Relaxed structures: I-43m Li3NbO4(110) on P212121 BaSiO3(001)

2 cells of Li3NbO4(110) on 4 of BaSiO3(001), with [1-11] along [110]; the film is strained by +4.1% and −0.9% in the plane and −1.0% along its normal. The learned potential PET-MAD placed the film on the substrate, for up to three pairs of terminations. DFT then relaxed up to 6 Å on each side of the interface, with the rest of the substrate held and the rest of the film rigid, and the same atoms of each slab alone.

The strained slab of I-43m Li3NbO4(110) alone (72 Li, 24 Nb and 96 O atoms), relaxed in r2SCAN+rVV10:
192
Lattice="4.5694 5.5765 0 -9.1388 11.153 0 0 0 30.72" pbc="T T F"
O -2.804 3.96 6.681
O -1.005 8.549 6.726
O -7.827 11.567 6.706
O -4.941 12.297 6.67
Li 0.735 2.152 6.764
Li -3.283 5.718 6.777
Li -7.62 9.703 6.807
Li -0.645 6.754 6.933
Nb -6.254 11.793 7.735
Nb 0.439 8.921 7.778
O -5.987 9.92 8.017
Li -3.626 12.569 8.049
O -0.581 2.17 8.12
O 2.148 2.737 8.134
Li -1.456 4.116 8.145
O -1.951 6.192 8.074
O 0.877 7.069 8.066
Li -2.394 8.648 8.062
O -0.058 11.091 8.133
O -4.152 14.669 8.132
Li -0.019 0.175 8.169
O -2.95 10.513 8.178
Li 1.534 5.274 8.331
Li -5.347 8.16 8.319
O 3.054 5.177 9.436
Li 2.427 7.325 9.447
O -3.793 7.963 9.433
O -2.046 12.871 9.431
Nb -5.431 14.54 9.449
O -2.861 3.947 9.512
O 0.22 4.491 9.486
Nb -3.165 6.179 9.534
O -0.938 8.963 9.512
Li -7.236 9.362 9.505
Li -4.417 10.163 9.485
Nb -1.752 10.983 9.454
O -5.149 12.36 9.473
Nb 0.55 2.607 9.554
Li -0.351 6.47 9.553
O -7.803 11.747 9.563
O -0.043 11.125 10.846
O -0.646 2.173 10.93
O 2.196 2.76 10.853
Li 1.55 5.162 10.945
O -1.893 6.308 10.896
O 0.949 7.17 10.949
Li -5.343 7.965 10.932
O -5.897 9.974 10.93
O -2.882 10.566 10.916
O -4.23 14.68 10.893
Li -1.23 4.298 11.088
Li 4.349 5.677 11.073
Li -2.507 8.539 11.076
Nb 0.462 8.98 11.128
Nb -6.412 11.78 11.127
Li -3.505 12.672 11.078
O -2.783 3.933 12.35
Li -0.531 6.61 12.34
Li 2.545 7.389 12.335
Li -7.385 9.398 12.34
Li -4.309 10.177 12.335
O -5.068 12.298 12.35
O -0.956 8.825 12.358
O -7.81 11.614 12.358
Li 0.61 2.426 12.5
O 0.184 4.645 12.483
O 2.931 5.326 12.489
Li -3.165 5.995 12.503
O -3.923 8.114 12.489
Li -1.674 10.791 12.5
O -2.1 13.01 12.483
Li -5.45 14.36 12.503
Nb 1.598 4.813 13.705
Nb -5.256 7.601 13.705
Li -0.087 0.143 13.769
Li -1.374 4.293 13.751
Li -2.371 8.508 13.769
Li -3.658 12.657 13.751
O -0.779 2.137 13.937
O 2.092 3.002 13.9
O -1.78 6.334 13.94
Li 0.388 9.324 13.922
O -3.064 10.502 13.937
O -0.193 11.367 13.9
Li -6.466 12.112 13.922
O -4.064 14.698 13.94
O 1.034 6.93 13.996
O -5.82 9.718 13.996
Li 0.793 2.338 15.343
O -2.692 3.781 15.345
O 0.225 4.749 15.345
O 2.818 5.415 15.343
Li -3.283 5.821 15.345
Nb -0.628 6.797 15.344
Nb 2.556 7.598 15.345
O -4.036 8.203 15.343
O -0.931 8.659 15.346
Nb -7.482 9.585 15.344
Nb -4.298 10.386 15.345
Li -1.491 10.703 15.343
O -7.785 11.448 15.346
O -4.977 12.146 15.345
O -2.06 13.114 15.345
Li -5.568 14.185 15.345
O 1.035 6.928 16.691
O -5.819 9.716 16.691
O -0.781 2.139 16.753
O 2.092 3.003 16.786
O -1.775 6.332 16.753
Li 0.386 9.326 16.765
O -3.066 10.504 16.753
O -0.192 11.368 16.786
Li -6.468 12.114 16.765
O -4.06 14.697 16.753
Li -0.085 0.142 16.921
Li -1.372 4.292 16.936
Li -2.37 8.507 16.921
Li -3.657 12.657 16.936
Nb 1.597 4.813 16.984
Nb -5.258 7.601 16.984
Li 0.611 2.428 18.19
O 0.186 4.643 18.208
O 2.929 5.327 18.2
Li -3.167 5.995 18.185
O -3.925 8.116 18.2
Li -1.673 10.793 18.19
O -2.098 13.008 18.208
Li -5.452 14.36 18.185
O -2.781 3.932 18.339
Li -0.532 6.609 18.35
O -0.958 8.828 18.333
Li -7.386 9.397 18.35
O -7.812 11.616 18.333
O -5.066 12.297 18.339
Li 2.547 7.389 18.354
Li -4.307 10.177 18.354
Li -1.207 4.279 19.587
Li 4.35 5.752 19.621
Li -2.505 8.54 19.621
Nb 0.457 8.993 19.558
Nb -6.397 11.781 19.558
Li -3.492 12.644 19.587
Li 1.544 5.157 19.743
O 0.948 7.177 19.739
Li -5.31 7.945 19.743
O -5.906 9.965 19.739
O -0.612 2.204 19.757
O 2.236 2.756 19.836
O -1.888 6.296 19.793
O -2.897 10.568 19.757
O -0.048 11.121 19.836
O -4.172 14.661 19.793
Li -0.357 6.463 21.128
Li -7.211 9.251 21.128
Nb 0.505 2.628 21.222
O -2.899 3.936 21.193
O 0.232 4.509 21.21
Nb -3.155 6.15 21.155
Li 2.354 7.441 21.212
O -0.979 8.978 21.172
Li -4.5 10.229 21.212
Nb -1.78 10.993 21.222
O -7.833 11.766 21.172
O -5.184 12.301 21.193
O -2.053 12.874 21.21
Nb -5.439 14.515 21.155
O 3.073 5.15 21.263
O -3.781 7.939 21.263
Li 1.515 5.346 22.317
Li -5.339 8.134 22.317
O -0.721 2.192 22.503
O -3.006 10.557 22.503
Li -0.166 0.316 22.588
O 2.178 2.737 22.551
O -1.972 6.135 22.627
O 0.82 7.087 22.622
Li -2.451 8.681 22.588
O -6.034 9.876 22.622
O -0.107 11.102 22.551
O -4.257 14.5 22.627
Li -1.533 4.041 22.658
Li -3.818 12.406 22.658
Nb 0.343 8.925 22.931
Nb -6.511 11.713 22.931
Li -0.687 6.725 23.758
Li -7.541 9.513 23.758
Li -3.336 5.727 23.899
Li -5.62 14.092 23.899
O -2.925 3.968 24.05
O -1.113 8.513 23.956
O -7.967 11.301 23.956
O -5.21 12.333 24.05

The interface (24 Ba, 72 Li, 24 Nb, 168 O and 24 Si atoms), relaxed in r2SCAN+rVV10:
312
Lattice="4.5694 5.5765 0 -9.1388 11.153 0 0 0 50.4" pbc="T T F"
O -1.097 2.272 7.39
O -5.666 7.848 7.39
O -1.097 7.848 7.39
O -5.666 13.425 7.39
Ba 1.258 3.793 7.681
Ba -3.311 9.37 7.681
Ba 1.258 9.37 7.681
Ba -3.311 14.946 7.681
O -1.102 5.154 8.178
O 3.467 5.154 8.178
O -5.672 10.731 8.178
O -1.102 10.731 8.178
Si -0.798 1.128 8.447
Si -5.368 6.704 8.447
Si -0.798 6.704 8.447
Si -5.368 12.281 8.447
O 0.84 1.173 8.828
O -3.729 6.75 8.828
O 0.84 6.75 8.828
O -3.729 12.326 8.828
O -1.443 7.092 9.957
O 3.126 7.092 9.957
O -6.013 12.668 9.957
O -1.443 12.668 9.957
Si -3.067 7.233 10.275
Si 1.502 7.233 10.275
Si -7.636 12.809 10.275
Si -3.067 12.809 10.275
O 1.205 3.227 10.465
O -3.364 8.803 10.465
O 1.205 8.804 10.465
O -3.364 14.38 10.465
Ba -1.025 4.535 11.131
Ba 3.545 4.535 11.131
Ba -5.594 10.111 11.131
Ba -1.025 10.111 11.131
O -3.41 6.241 11.48
O 1.159 6.241 11.48
O -7.98 11.817 11.48
O -3.41 11.817 11.48
O -1.158 3.43 13.514
O -5.727 9.006 13.514
O -1.158 9.006 13.514
O -5.727 14.583 13.514
Ba 1.054 1.756 13.837
Ba -3.515 7.333 13.837
Ba 1.054 7.333 13.837
Ba -3.515 12.909 13.837
O -1.171 6.024 14.425
O 3.398 6.024 14.425
O -5.74 11.601 14.425
O -1.171 11.601 14.425
Si -1.471 4.471 14.688
Si 3.098 4.471 14.688
Si -6.04 10.048 14.688
Si -1.471 10.048 14.688
O -3.093 4.358 15.057
O 1.476 4.358 15.057
O -7.663 9.934 15.057
O -3.093 9.934 15.057
O -0.809 4.007 16.146
O -5.378 9.584 16.146
O -0.809 9.584 16.146
O -5.378 15.16 16.146
Si 0.814 3.893 16.515
Si -3.756 9.47 16.515
Si 0.814 9.47 16.515
Si -3.756 15.046 16.515
O 1.114 2.341 16.778
O -3.456 7.917 16.778
O 1.114 7.917 16.778
O -3.456 13.494 16.778
Ba -1.231 6.609 17.366
Ba 3.339 6.609 17.366
Ba -5.8 12.185 17.366
Ba -1.231 12.185 17.366
O -3.443 4.935 17.689
O 1.127 4.935 17.689
O -8.012 10.512 17.689
O -3.443 10.512 17.689
O -5.914 7.605 19.732
O -0.987 7.768 19.744
O -5.65 13.144 19.747
O -1.169 2.087 19.811
Ba -3.074 9.613 20.036
Ba -3.385 14.9 20.015
Ba 1.105 3.755 20.059
Ba 1.321 9.353 20.12
O 3.363 5.011 20.468
O -1.192 5.235 20.753
O -5.675 10.556 20.767
O -0.802 10.781 20.824
Si 3.713 6.515 20.887
Si -5.391 12.128 20.945
Si -5.335 6.808 20.985
Si -0.791 6.766 20.986
O 0.785 0.972 21.189
O -3.839 7.457 21.305
O -3.771 12.154 21.361
O 0.799 6.752 21.454
O -1.485 7.445 22.347
O 3.117 6.801 22.413
O -6.111 12.656 22.351
O -1.483 12.699 22.456
O 0.975 3.105 22.737
Si -7.779 12.709 22.651
Si -3.087 7.313 22.803
Si -3.114 12.773 22.762
O -3.409 14.345 22.805
Si 1.552 7.07 22.915
O -3.353 5.831 23.273
O 1.379 8.616 23.25
Ba 3.401 4.185 23.401
Ba -5.679 10.054 23.465
Ba -0.824 10.013 23.593
O -3.373 8.613 23.716
Ba -1.159 4.606 23.843
O -8.011 11.648 23.81
O -3.425 11.841 24.02
O 1.208 6.014 24.074
Li -8.522 11.45 25.5
Li -2.415 12.518 25.453
Li -2.756 8.474 25.627
O 1.883 3.354 25.672
O -2.305 6.617 25.7
O -0.739 11.523 25.747
Li 1.256 5.208 25.798
O -4.436 15.192 25.767
Nb -3.79 6.342 26.744
Nb -5.889 14.825 26.853
O -0.28 4.922 27.025
Li -0.953 6.907 27.038
O -4.134 8.206 27.036
Li 0.552 2.818 27.125
O -3.147 4.31 27.15
O 2.663 5.488 27.147
O -1.346 9.034 27.094
Li -7.686 9.572 27.215
O -8.201 12.031 27.182
O -5.4 12.749 27.219
O -2.588 13.276 27.154
Li 2.168 7.337 27.281
Li -1.825 10.956 27.285
Li -4.694 9.994 27.387
O -1.137 2.593 28.421
Nb -1.453 4.469 28.412
O 0.621 7.406 28.422
Nb -0.051 9.171 28.447
O -6.252 10.242 28.416
O 1.949 3.078 28.533
Li 1.229 5.34 28.548
Li 4.02 6.112 28.5
O -2.309 6.465 28.483
Li -5.643 7.966 28.482
Li -2.799 8.656 28.497
O -3.425 10.884 28.452
O -0.379 11.366 28.506
Nb -6.903 12.035 28.496
Nb -3.76 12.762 28.507
O -4.525 14.859 28.565
O -3.107 4.273 29.819
O -0.313 4.89 29.857
Li 2.141 7.496 29.937
O -4.155 8.176 29.924
O -1.258 9.041 29.893
Li -4.727 10.193 29.941
O -8.114 11.885 29.927
O -5.387 12.654 29.868
O -2.585 13.21 29.914
O 2.704 5.447 29.981
Li 0.313 2.737 30.066
Nb -3.648 6.362 30.133
Li -0.682 6.914 30.099
Li -7.56 9.697 30.078
Li -1.968 11.049 30.084
Nb -5.944 14.786 30.148
Li 1.108 5.212 31.34
Li 4.184 5.991 31.345
Li -5.746 8 31.34
Li -2.67 8.779 31.345
O 1.866 3.091 31.355
O -2.245 6.563 31.363
O -0.418 11.456 31.355
O -4.53 14.928 31.363
O -1.101 2.379 31.488
Li -1.527 4.598 31.504
O 0.722 7.274 31.494
Li -0.036 9.394 31.508
O -6.132 10.063 31.494
O -3.386 10.744 31.488
Li -6.89 12.182 31.508
Li -3.812 12.963 31.504
Nb 2.055 7.788 32.71
Nb -4.799 10.576 32.71
Li 0.457 2.732 32.756
Li -0.83 6.881 32.774
Li -7.684 9.669 32.774
Li -1.828 11.096 32.756
O -3.008 4.022 32.905
O -0.137 4.887 32.942
Li -3.589 6.065 32.927
O -1.422 9.055 32.945
O -8.276 11.843 32.945
O -5.293 12.387 32.905
O -2.422 13.252 32.942
Li -5.874 14.43 32.927
O 2.619 5.671 33.001
O -4.235 8.459 33.001
O -1.141 2.275 34.35
Li -1.71 4.686 34.348
Nb 1.096 5.003 34.35
Nb 4.28 5.804 34.349
O 0.835 7.186 34.349
Nb -5.758 7.791 34.35
Nb -2.574 8.592 34.349
Li 0.082 9.568 34.349
O -6.019 9.974 34.349
O -3.426 10.64 34.35
Li -6.773 12.357 34.349
Li -3.995 13.051 34.348
O 1.775 3.243 34.35
O -2.271 6.729 34.351
O -0.509 11.608 34.35
O -4.556 15.094 34.351
O 2.618 5.673 35.696
O -4.237 8.461 35.696
O -3.009 4.021 35.791
O -0.136 4.885 35.758
Li -3.588 6.063 35.77
O -1.426 9.056 35.758
O -8.281 11.845 35.758
O -5.294 12.386 35.791
O -2.421 13.25 35.758
Li -5.873 14.428 35.77
Li 0.455 2.732 35.941
Li -0.832 6.882 35.926
Li -7.686 9.67 35.926
Li -1.83 11.097 35.941
Nb 2.056 7.787 35.989
Nb -4.798 10.576 35.989
O -1.103 2.381 37.213
Li -1.528 4.596 37.195
O 0.724 7.273 37.205
Li -0.034 9.394 37.19
O -6.13 10.062 37.205
O -3.388 10.746 37.213
Li -6.889 12.182 37.19
Li -3.813 12.961 37.195
O 1.864 3.092 37.344
O -2.244 6.561 37.338
O -0.42 11.457 37.344
O -4.528 14.926 37.338
Li 1.106 5.212 37.359
Li 4.185 5.992 37.355
Li -5.748 8 37.359
Li -2.669 8.78 37.355
Li 0.322 2.708 38.609
Nb -3.655 6.388 38.566
Li -0.69 6.901 38.586
Li -7.544 9.69 38.586
Li -1.963 11.072 38.609
Nb -5.94 14.753 38.566
O -3.096 4.28 38.84
O -0.297 4.857 38.779
O 2.702 5.42 38.765
Li 2.135 7.464 38.751
O -4.152 8.209 38.765
O -1.263 9.058 38.755
Li -4.719 10.252 38.751
O -8.117 11.847 38.755
O -5.381 12.645 38.84
O -2.582 13.222 38.779
O 1.937 3.017 40.176
Nb -1.442 4.44 40.211
Li 1.246 5.256 40.157
Li 4.019 5.951 40.181
O -2.283 6.466 40.189
O 0.619 7.43 40.247
Li -5.608 8.044 40.157
Li -2.835 8.739 40.181
Nb -0.057 9.204 40.182
O -6.235 10.219 40.247
O -0.348 11.382 40.176
Nb -6.911 11.992 40.182
Nb -3.727 12.805 40.211
O -4.568 14.831 40.189
O -1.123 2.559 40.267
O -3.408 10.924 40.267
Li 2.16 7.265 41.33
Li -4.694 10.054 41.33
Li 0.509 2.694 41.506
O -3.118 4.322 41.51
O -0.254 4.965 41.537
O -1.354 9.1 41.511
Li -1.776 11.059 41.506
O -8.208 11.888 41.511
O -5.403 12.686 41.51
O -2.539 13.33 41.537
Li -0.911 6.872 41.568
Li -7.766 9.66 41.568
O 2.68 5.443 41.748
O -4.174 8.231 41.748
Nb -3.658 6.266 41.988
Nb -5.943 14.631 41.988
Li 1.083 4.921 42.785
Li 4.338 5.757 42.803
Li -5.771 7.709 42.785
Li -2.516 8.545 42.803
O 1.697 3.197 42.989
O -2.233 6.737 43.019
O -0.588 11.562 42.989
O -4.518 15.101 43.019

The strained slab of I-43m Li3NbO4(110) alone (72 Li, 24 Nb and 96 O atoms), relaxed in r2SCAN+rVV10:
192
Lattice="4.5694 5.5765 0 -9.1388 11.153 0 0 0 30.72" pbc="T T F"
O 1.697 3.2 6.725
O -2.238 6.737 6.691
O -0.587 11.565 6.725
O -4.524 15.101 6.69
Li 1.073 4.931 6.901
Li 4.342 5.767 6.879
Li -5.779 7.72 6.902
Li -2.511 8.555 6.88
Nb -3.662 6.28 7.727
Nb -5.947 14.644 7.726
O 2.682 5.444 7.963
O -4.172 8.234 7.963
Li -0.9 6.89 8.133
Li -7.754 9.679 8.132
Li 0.492 2.698 8.201
O -3.121 4.335 8.202
O -0.257 4.98 8.17
O -1.355 9.107 8.194
Li -1.792 11.064 8.201
O -8.209 11.894 8.194
O -5.406 12.7 8.202
O -2.541 13.346 8.169
Li 2.161 7.276 8.364
Li -4.692 10.065 8.363
O -1.131 2.575 9.442
O -3.415 10.941 9.442
O 1.928 3.029 9.534
Nb -1.447 4.455 9.492
Li 1.242 5.247 9.547
Li 4.033 5.931 9.523
O -2.284 6.486 9.52
O 0.624 7.448 9.465
Li -5.614 8.042 9.548
Li -2.821 8.722 9.524
Nb -0.055 9.219 9.521
O -6.229 10.236 9.465
O -0.357 11.394 9.534
Nb -6.909 12.007 9.521
Nb -3.731 12.82 9.491
O -4.569 14.851 9.52
O -3.099 4.296 10.87
O -0.304 4.867 10.931
O 2.702 5.423 10.941
O -4.152 8.212 10.941
O -5.383 12.661 10.87
O -2.588 13.232 10.931
Li 2.137 7.46 10.952
O -1.26 9.065 10.954
Li -4.715 10.249 10.953
O -8.113 11.852 10.954
Li 0.312 2.718 11.091
Nb -3.655 6.392 11.147
Li -0.684 6.917 11.117
Li -7.539 9.706 11.118
Li -1.972 11.083 11.091
Nb -5.94 14.757 11.148
O 1.865 3.099 12.369
Li 1.106 5.22 12.354
Li 4.182 5.999 12.36
O -2.247 6.572 12.377
Li -5.748 8.008 12.354
Li -2.672 8.787 12.36
O -0.42 11.464 12.369
O -4.532 14.937 12.377
O -1.103 2.387 12.502
Li -1.529 4.606 12.519
O 0.72 7.283 12.508
Li -0.038 9.402 12.523
O -6.134 10.071 12.508
O -3.388 10.752 12.502
Li -6.892 12.191 12.523
Li -3.813 12.971 12.519
Nb 2.053 7.796 13.724
Nb -4.801 10.584 13.724
Li 0.455 2.74 13.771
Li -0.832 6.89 13.789
Li -7.686 9.678 13.789
Li -1.829 11.105 13.771
O -3.01 4.031 13.92
Li -3.591 6.074 13.942
O -5.295 12.395 13.92
Li -5.876 14.438 13.942
O -0.139 4.895 13.957
O 2.617 5.679 14.016
O -4.237 8.467 14.016
O -1.423 9.064 13.96
O -8.278 11.852 13.96
O -2.424 13.26 13.957
O -1.143 2.283 15.364
O 1.774 3.251 15.365
Li -1.712 4.695 15.363
Nb 1.095 5.011 15.364
Nb 4.279 5.813 15.364
O -2.272 6.738 15.366
O 0.833 7.194 15.363
Nb -5.759 7.8 15.364
Nb -2.576 8.601 15.364
Li 0.08 9.577 15.364
O -6.021 9.982 15.363
O -3.428 10.648 15.364
O -0.511 11.616 15.365
Li -6.774 12.365 15.364
Li -3.996 13.059 15.363
O -4.557 15.103 15.366
O 2.616 5.681 16.711
O -4.238 8.469 16.711
O -3.011 4.029 16.805
O -0.138 4.894 16.773
Li -3.59 6.071 16.785
O -1.428 9.065 16.773
O -8.282 11.853 16.773
O -5.296 12.394 16.805
O -2.422 13.259 16.773
Li -5.874 14.436 16.785
Li -0.833 6.89 16.941
Li -7.688 9.678 16.941
Li 0.454 2.74 16.956
Nb 2.055 7.796 17.004
Nb -4.799 10.584 17.004
Li -1.831 11.105 16.956
O -1.105 2.389 18.228
Li -1.53 4.605 18.21
O 0.722 7.282 18.22
Li -0.036 9.403 18.205
O -6.132 10.07 18.22
O -3.389 10.754 18.228
Li -6.89 12.191 18.205
Li -3.814 12.97 18.21
O 1.863 3.1 18.359
Li 1.104 5.22 18.373
Li 4.183 6 18.369
O -2.245 6.57 18.353
Li -5.75 8.008 18.373
Li -2.671 8.789 18.369
O -0.422 11.465 18.359
O -4.53 14.934 18.353
Li 0.32 2.716 19.623
Nb -3.657 6.397 19.581
Li -0.692 6.91 19.601
Li -7.546 9.698 19.601
Li -1.964 11.081 19.623
Nb -5.942 14.762 19.581
O -0.299 4.865 19.793
O 2.701 5.429 19.78
Li 2.133 7.472 19.765
O -4.153 8.217 19.78
O -1.265 9.067 19.769
Li -4.721 10.26 19.765
O -8.119 11.855 19.769
O -2.583 13.23 19.793
O -3.098 4.288 19.855
O -5.383 12.653 19.855
O 1.935 3.026 21.19
Nb -1.443 4.448 21.226
Li 1.245 5.264 21.172
Li 4.017 5.959 21.195
O -2.285 6.475 21.203
Li -5.609 8.053 21.172
Li -2.837 8.747 21.195
Nb -0.058 9.212 21.197
O -0.349 11.39 21.19
Nb -6.913 12.001 21.197
Nb -3.728 12.813 21.226
O -4.569 14.839 21.203
O -1.125 2.568 21.282
O 0.617 7.439 21.261
O -6.237 10.227 21.261
O -3.409 10.933 21.282
Li 2.158 7.274 22.344
Li -4.696 10.062 22.344
Li 0.507 2.703 22.52
O -3.12 4.33 22.525
O -1.356 9.108 22.526
Li -1.777 11.067 22.52
O -8.21 11.896 22.526
O -5.404 12.695 22.525
O -0.256 4.973 22.552
Li -0.913 6.88 22.582
Li -7.767 9.669 22.582
O -2.54 13.338 22.552
O 2.678 5.451 22.763
O -4.176 8.239 22.763
Nb -3.659 6.275 23.003
Nb -5.944 14.639 23.003
Li 1.081 4.93 23.799
Li 4.336 5.765 23.817
Li -5.773 7.718 23.799
Li -2.518 8.553 23.817
O 1.695 3.205 24.003
O -2.235 6.745 24.033
O -0.59 11.57 24.003
O -4.52 15.11 24.033
